Relaxed point defects in Mo2WGaB3 (Cmcm)

Each is one defect in a periodic cell, named by the atoms that it adds and removes. Nearby atoms may have rearranged, and its site needn't be the most stable one. Unless it was free, the lattice is the bulk crystal's, which may come from another functional.

One Ga vacancy (B54Ga17Mo36W18), relaxed in r2SCAN:
125
Lattice="0 0 9.3267 -9.5165 0 0 23.7912 -15.408 0" pbc="T T T"
B 14.275 -14.893 0.777
B 17.449 -14.895 0.777
B 20.617 -14.895 0.777
W 11.095 -12.417 0.777
W 14.275 -12.422 0.777
W 17.454 -12.417 0.777
B 12.684 -10.727 0.777
B 15.865 -10.727 0.777
B 9.516 -10.645 0.777
Ga 6.38 -8.416 0.777
Ga 12.653 -8.416 0.777
Mo 3.171 -5.437 0.777
Mo 6.346 -5.437 0.777
Mo 0 -5.349 0.777
B -1.6 -3.685 0.777
B 1.6 -3.685 0.777
B 4.758 -3.716 0.777
Mo -4.758 -1.225 0.777
Mo -1.589 -1.219 0.777
Mo 1.589 -1.219 0.777
Ga 8.082 -7.097 2.174
Ga 10.951 -7.097 2.174
Mo 12.688 -14.18 2.333
Mo 15.862 -14.18 2.333
Mo 19.033 -14.182 2.336
B 9.516 -11.681 2.324
B 12.685 -11.69 2.333
B 15.864 -11.69 2.333
Mo 7.93 -9.983 2.332
Mo 11.103 -9.983 2.332
Mo 14.275 -9.956 2.329
Ga 4.758 -7.029 2.302
B -1.588 -4.685 2.332
B 1.588 -4.685 2.332
B 4.758 -4.697 2.331
W -3.175 -2.989 2.338
W 0 -2.971 2.343
W 3.175 -2.989 2.338
B -6.343 -0.51 2.333
B -3.174 -0.51 2.333
B 0 -0.505 2.334
Ga 9.516 -8.407 3.838
B 14.275 -14.895 3.887
B 17.447 -14.898 3.888
B 20.619 -14.898 3.888
W 11.102 -12.419 3.892
W 14.275 -12.409 3.886
W 17.447 -12.419 3.892
B 9.516 -10.722 3.883
B 12.687 -10.708 3.886
B 15.863 -10.708 3.886
Ga 6.375 -8.359 3.853
Ga 12.658 -8.359 3.853
Mo 3.162 -5.474 3.872
Mo 6.354 -5.474 3.872
Mo 0 -5.448 3.877
B -1.587 -3.728 3.885
B 1.587 -3.728 3.885
B 4.758 -3.744 3.889
Mo -4.758 -1.23 3.892
Mo -1.589 -1.228 3.891
Mo 1.589 -1.228 3.891
Mo 12.689 -14.174 5.441
Mo 15.861 -14.174 5.441
Mo 19.033 -14.179 5.441
B 9.516 -11.681 5.441
B 12.689 -11.674 5.441
B 15.86 -11.674 5.441
Mo 7.931 -9.942 5.441
Mo 11.102 -9.942 5.441
Mo 14.275 -9.936 5.441
Ga 1.554 -7.036 5.441
Ga 4.758 -7.044 5.441
Ga 7.963 -7.036 5.441
B -1.584 -4.704 5.441
B 1.584 -4.704 5.441
B 4.758 -4.717 5.441
W -3.175 -3.005 5.441
W 0 -2.994 5.441
W 3.175 -3.005 5.441
B -6.344 -0.512 5.441
B -3.172 -0.512 5.441
B 0 -0.507 5.441
B 14.275 -14.895 6.994
B 17.447 -14.898 6.993
B 20.619 -14.898 6.993
W 11.102 -12.419 6.989
W 14.275 -12.409 6.996
W 17.447 -12.419 6.989
B 9.516 -10.722 6.998
B 12.687 -10.708 6.995
B 15.863 -10.708 6.995
Ga 6.375 -8.359 7.028
Ga 9.516 -8.407 7.044
Ga 12.658 -8.359 7.028
Mo 3.162 -5.474 7.009
Mo 6.354 -5.474 7.009
Mo 0 -5.448 7.005
B -1.587 -3.728 6.996
B 1.587 -3.728 6.996
B 4.758 -3.744 6.992
Mo -4.758 -1.23 6.989
Mo -1.589 -1.228 6.99
Mo 1.589 -1.228 6.99
Mo 12.688 -14.18 8.548
Mo 15.862 -14.18 8.548
Mo 19.033 -14.182 8.545
B 12.685 -11.69 8.548
B 15.864 -11.69 8.548
Mo 7.93 -9.983 8.549
Mo 11.103 -9.983 8.549
B -1.588 -4.685 8.549
B 1.588 -4.685 8.549
W -3.175 -2.989 8.543
W 0 -2.971 8.538
W 3.175 -2.989 8.543
B -6.343 -0.51 8.548
B -3.174 -0.51 8.548
B 0 -0.505 8.548
B 9.516 -11.681 8.558
Mo 14.275 -9.956 8.552
Ga 4.758 -7.029 8.579
B 4.758 -4.697 8.55
Ga 8.082 -7.097 8.707
Ga 10.951 -7.097 8.707
